Relaxed structures from a DFT study of one Li atom on free-standing monolayer 1H-MoS2 with three empty S columns about one ring

They can include metastable forms and reference structures, such as a clean host or a free molecule. Learned potentials proposed many of the starting structures, and made any amorphous part.

A slab (LiMo27S48, net moment 1 μB), relaxed in r2SCAN+rVV10:
76
Lattice="14.2758 8.2421 0 -14.2758 8.2421 0 0 0 17" pbc="T T F"
S -0.015 3.315 6.427
S -3.132 3.59 6.441
S 11.409 6.59 6.425
S 2.934 14.78 6.444
S 3.116 3.529 6.485
S -6.361 3.672 6.47
S -1.569 6.333 6.474
S 1.578 6.305 6.483
S -8.001 6.444 6.481
S -4.764 6.406 6.468
S 4.768 6.383 6.477
S 8.023 6.44 6.479
S 0.005 9.143 6.476
S -9.653 9.168 6.485
S -6.353 9.18 6.478
S -3.148 9.169 6.473
S 3.155 9.152 6.476
S 6.356 9.165 6.472
S 9.615 9.175 6.451
S -7.915 11.909 6.48
S 4.702 11.943 6.479
S -4.665 11.967 6.486
S -1.494 12.015 6.484
S 1.52 12.007 6.476
Mo -0.173 1.611 8.01
Mo -3.05 1.782 7.975
Mo -1.558 4.443 8.007
Mo 1.546 4.416 8.022
Mo 4.746 4.538 8.024
Mo -7.967 4.6 8.021
Mo -4.75 4.557 8.011
Mo -6.366 7.336 8.021
Mo -3.157 7.304 8.017
Mo 0.006 7.273 8.019
Mo 3.164 7.288 8.023
Mo 6.382 7.325 8.021
Mo -9.638 7.356 8.027
Mo 9.673 7.377 8.005
Mo 12.849 7.595 7.976
Mo -11.278 9.964 8.026
Mo -7.967 10.076 8.025
Mo -4.73 10.104 8.024
Mo -1.556 10.102 8.022
Mo 1.57 10.099 8.022
Mo 4.744 10.084 8.022
Mo 7.959 10.083 8.017
Mo -6.29 12.845 8.021
Mo -3.042 12.936 8.023
Mo 3.094 12.9 8.024
Mo 0.028 13.018 8.021
Mo 1.456 15.578 8.038
S -0.027 3.31 9.599
S 3.114 3.533 9.563
S -3.124 3.564 9.552
S -6.355 3.676 9.562
S -1.57 6.323 9.554
S 1.575 6.305 9.558
S -7.996 6.442 9.564
S -4.759 6.399 9.564
S 4.77 6.385 9.568
S 8.034 6.445 9.553
S 11.45 6.621 9.595
S 0.006 9.139 9.565
S -9.65 9.168 9.564
S -6.352 9.178 9.568
S -3.146 9.163 9.569
S 3.154 9.152 9.568
S 6.359 9.164 9.567
S 9.641 9.173 9.557
S -7.912 11.912 9.566
S 4.706 11.941 9.565
S -4.668 11.969 9.56
S -1.493 12.012 9.56
S 1.518 12.004 9.565
S 2.945 14.771 9.613
Li 11.928 8.892 10.575

A slab (LiMo27S48, net moment 1 μB), relaxed in r2SCAN+rVV10:
76
Lattice="14.2758 8.2421 0 -14.2758 8.2421 0 0 0 17" pbc="T T F"
S -0.019 3.392 6.473
S -3.147 3.536 6.514
S 3.088 3.576 6.474
S 6.333 3.662 6.503
S -1.614 6.324 6.509
S -8.064 6.442 6.513
S -4.808 6.385 6.508
S 1.55 6.351 6.497
S 4.751 6.393 6.497
S 8.008 6.442 6.512
S -3.198 9.148 6.501
S -0.034 9.133 6.498
S -9.683 9.165 6.495
S -6.4 9.167 6.507
S 3.135 9.158 6.496
S 6.338 9.167 6.502
S 9.628 9.164 6.511
S -4.717 11.949 6.51
S 7.889 11.906 6.508
S -1.554 11.972 6.493
S 1.482 11.976 6.496
S 4.652 11.953 6.512
S -2.875 14.801 6.464
S 2.825 14.794 6.466
Mo 2.945 1.774 8.007
Mo 1.53 4.482 8.04
Mo 4.72 4.545 8.039
Mo 7.952 4.598 8.049
Mo -0.031 7.279 8.045
Mo 3.144 7.302 8.043
Mo 6.359 7.326 8.047
Mo -9.719 7.364 8.041
Mo -1.603 10.079 8.047
Mo 1.537 10.081 8.046
Mo 4.716 10.089 8.049
Mo 6.264 12.84 8.05
Mo -3.089 12.902 8.048
Mo -0.039 12.942 8.045
Mo -1.323 15.521 8.048
Mo 1.231 15.511 8.029
Mo 0.088 1.715 8.068
Mo -4.775 4.54 8.053
Mo -1.581 4.45 8.056
Mo -6.421 7.326 8.053
Mo -3.203 7.293 8.052
Mo 9.658 7.365 8.051
Mo 11.241 9.978 8.054
Mo -8.007 10.076 8.051
Mo -4.777 10.087 8.052
Mo 7.943 10.071 8.051
Mo 3.022 12.902 8.052
S -0.008 3.412 9.638
S -3.148 3.539 9.593
S 3.084 3.556 9.578
S 6.328 3.67 9.589
S -1.61 6.33 9.592
S 1.554 6.347 9.587
S -8.071 6.442 9.584
S -4.807 6.386 9.598
S 4.747 6.388 9.589
S 8.005 6.442 9.586
S -0.033 9.132 9.593
S -9.718 9.166 9.582
S -6.4 9.167 9.598
S -3.194 9.15 9.599
S 3.133 9.153 9.595
S 6.336 9.164 9.596
S 9.625 9.163 9.592
S 4.654 11.949 9.588
S 7.886 11.906 9.595
S -4.717 11.951 9.59
S -1.552 11.972 9.599
S 1.477 11.969 9.597
S -2.871 14.798 9.636
S 2.802 14.79 9.634
Li -12.078 8.821 10.536

A slab (LiMo27S48, net moment 1 μB), relaxed in r2SCAN+rVV10:
76
Lattice="14.2758 8.2421 0 -14.2758 8.2421 0 0 0 17" pbc="T T F"
S -0.056 3.304 6.463
S -3.166 3.548 6.494
S 3.091 3.523 6.494
S 6.335 3.662 6.501
S -1.602 6.306 6.509
S 1.544 6.29 6.51
S -8.004 6.418 6.495
S -4.78 6.388 6.494
S 4.737 6.367 6.505
S 7.989 6.434 6.508
S 11.381 6.602 6.461
S -9.641 9.136 6.474
S -0.023 9.13 6.505
S 3.124 9.137 6.505
S 6.323 9.149 6.499
S -6.368 9.169 6.495
S -3.17 9.158 6.5
S 9.592 9.162 6.491
S 4.668 11.931 6.507
S 7.891 11.897 6.496
S -4.695 11.965 6.51
S -1.525 12.009 6.509
S 1.488 11.999 6.512
S 2.925 14.777 6.47
Mo -0.228 1.569 8.027
Mo 1.514 4.396 8.039
Mo -4.779 4.542 8.044
Mo 4.72 4.52 8.049
Mo 7.956 4.596 8.047
Mo -9.634 7.334 8.038
Mo -6.383 7.323 8.041
Mo -3.183 7.292 8.047
Mo -0.027 7.257 8.048
Mo 6.346 7.312 8.05
Mo 9.63 7.368 8.046
Mo 12.785 7.578 8.046
Mo -11.275 9.915 8.006
Mo 11.191 9.991 8.043
Mo -7.984 10.065 8.037
Mo -4.754 10.096 8.045
Mo -1.584 10.095 8.049
Mo 4.714 10.072 8.05
Mo 7.927 10.065 8.045
Mo 6.286 12.825 8.043
Mo -3.07 12.933 8.048
Mo -1.594 4.422 8.05
Mo 3.132 7.27 8.051
Mo -12.756 7.452 8.066
Mo 1.542 10.087 8.051
Mo 3.063 12.897 8.054
Mo -0.013 12.999 8.052
S -0.07 3.287 9.632
S -3.174 3.547 9.595
S 3.074 3.494 9.58
S -1.604 6.31 9.586
S 1.541 6.284 9.582
S -8.005 6.422 9.585
S -4.785 6.388 9.593
S 4.737 6.367 9.595
S 7.991 6.433 9.587
S 11.379 6.607 9.633
S -9.66 9.142 9.575
S -0.024 9.128 9.593
S 3.125 9.136 9.595
S -6.374 9.168 9.587
S -3.174 9.157 9.593
S 6.326 9.151 9.597
S 9.593 9.164 9.597
S -7.936 11.896 9.587
S 4.676 11.932 9.59
S 7.89 11.898 9.591
S -4.696 11.963 9.583
S -1.528 12.007 9.59
S 1.489 11.997 9.591
S 2.948 14.775 9.637
Li 1.594 1.628 10.539

A slab (LiMo27S48, net moment 1 μB), relaxed in r2SCAN+rVV10:
76
Lattice="14.2758 8.2421 0 -14.2758 8.2421 0 0 0 17" pbc="T T F"
S 0.019 3.309 6.463
S -3.122 3.541 6.511
S 3.13 3.578 6.493
S -6.366 3.678 6.508
S 6.349 3.683 6.498
S -1.575 6.307 6.512
S 1.569 6.33 6.51
S -4.769 6.39 6.502
S 4.754 6.415 6.501
S -8.024 6.457 6.511
S 7.991 6.456 6.509
S 11.327 6.543 6.473
S -11.399 6.62 6.466
S -0.005 9.147 6.503
S -9.629 9.191 6.496
S -6.362 9.169 6.496
S -3.16 9.152 6.497
S 3.137 9.179 6.507
S 6.342 9.191 6.507
S 9.639 9.177 6.514
S -4.724 11.945 6.497
S -1.552 12.002 6.475
S 1.498 12.024 6.495
S 4.666 11.983 6.513
Mo 0.166 1.605 8.048
Mo 3.049 1.78 8.045
Mo 1.557 4.442 8.048
Mo -7.987 4.618 8.05
Mo 4.745 4.568 8.047
Mo 7.956 4.608 8.045
Mo -6.379 7.334 8.049
Mo -3.165 7.292 8.047
Mo -0.006 7.277 8.049
Mo -12.814 7.64 8.03
Mo -7.962 10.091 8.046
Mo -4.751 10.089 8.043
Mo -1.576 10.104 8.039
Mo -3.116 12.898 8.04
Mo -0.061 13.027 8.007
Mo 3.04 12.956 8.041
Mo -1.55 4.416 8.05
Mo -4.75 4.547 8.051
Mo 3.151 7.313 8.052
Mo 6.357 7.347 8.052
Mo -9.66 7.393 8.053
Mo 9.629 7.364 8.056
Mo 11.255 9.979 8.054
Mo 1.546 10.116 8.05
Mo 4.721 10.118 8.053
Mo 7.956 10.086 8.053
Mo -1.448 15.538 8.068
S 0.023 3.307 9.635
S -3.123 3.544 9.592
S 3.131 3.577 9.599
S -6.368 3.68 9.595
S 6.35 3.683 9.593
S -1.577 6.308 9.585
S 1.567 6.328 9.589
S -4.768 6.394 9.595
S 4.754 6.411 9.599
S 7.987 6.449 9.592
S -8.019 6.457 9.588
S -11.406 6.641 9.635
S -0.014 9.148 9.589
S -9.626 9.199 9.597
S -6.36 9.173 9.595
S -3.158 9.159 9.589
S 3.137 9.179 9.597
S 6.341 9.19 9.597
S 9.636 9.177 9.593
S -4.72 11.944 9.587
S -1.537 12.016 9.577
S 4.662 11.988 9.584
S 1.48 12.054 9.582
S -2.961 14.765 9.639
Li 0.601 14.272 10.537

A slab (LiMo27S48, net moment 1 μB), relaxed in r2SCAN+rVV10:
76
Lattice="14.2758 8.2421 0 -14.2758 8.2421 0 0 0 17" pbc="T T F"
S 0.017 3.393 6.472
S 3.142 3.54 6.513
S -3.091 3.576 6.473
S -6.337 3.664 6.501
S 1.61 6.327 6.507
S -8.013 6.444 6.51
S -4.755 6.394 6.495
S -1.554 6.352 6.495
S 4.803 6.388 6.506
S 8.058 6.444 6.511
S 0.03 9.136 6.495
S -9.634 9.167 6.51
S -6.344 9.168 6.5
S -3.14 9.159 6.493
S 3.193 9.151 6.499
S 6.396 9.169 6.505
S 9.68 9.168 6.494
S -7.894 11.908 6.506
S -4.658 11.953 6.509
S -1.487 11.977 6.493
S 1.549 11.976 6.491
S 4.712 11.952 6.508
S -2.832 14.795 6.462
S 2.869 14.806 6.463
Mo -2.947 1.774 8.006
Mo -4.723 4.547 8.037
Mo -1.533 4.483 8.038
Mo -7.956 4.6 8.048
Mo -6.364 7.328 8.045
Mo -3.148 7.304 8.041
Mo 0.027 7.282 8.043
Mo 3.198 7.296 8.05
Mo -9.663 7.368 8.049
Mo 9.714 7.365 8.039
Mo -7.948 10.073 8.049
Mo -4.721 10.09 8.046
Mo -1.542 10.083 8.043
Mo 1.598 10.082 8.045
Mo 8.003 10.078 8.049
Mo -6.269 12.842 8.047
Mo -3.029 12.902 8.05
Mo 0.032 12.945 8.043
Mo 3.083 12.906 8.047
Mo -1.239 15.512 8.026
Mo 1.318 15.53 8.048
Mo -0.082 1.718 8.069
Mo 1.577 4.454 8.055
Mo 4.77 4.543 8.051
Mo 6.416 7.328 8.051
Mo -11.247 9.982 8.053
Mo 4.773 10.09 8.05
S 0.006 3.415 9.638
S 3.144 3.542 9.592
S -3.087 3.557 9.575
S -6.332 3.672 9.587
S -1.558 6.349 9.585
S 1.606 6.334 9.59
S -8.01 6.445 9.584
S -4.751 6.389 9.587
S 4.802 6.389 9.596
S 8.066 6.444 9.582
S 0.028 9.135 9.591
S -9.63 9.166 9.591
S -6.341 9.165 9.593
S -3.138 9.155 9.592
S 3.189 9.153 9.597
S 6.395 9.169 9.596
S 9.716 9.167 9.58
S -7.89 11.908 9.593
S -4.66 11.949 9.585
S -1.483 11.97 9.594
S 1.547 11.975 9.597
S 4.711 11.954 9.588
S -2.808 14.789 9.632
S 2.866 14.802 9.635
Li 12.082 8.805 10.538
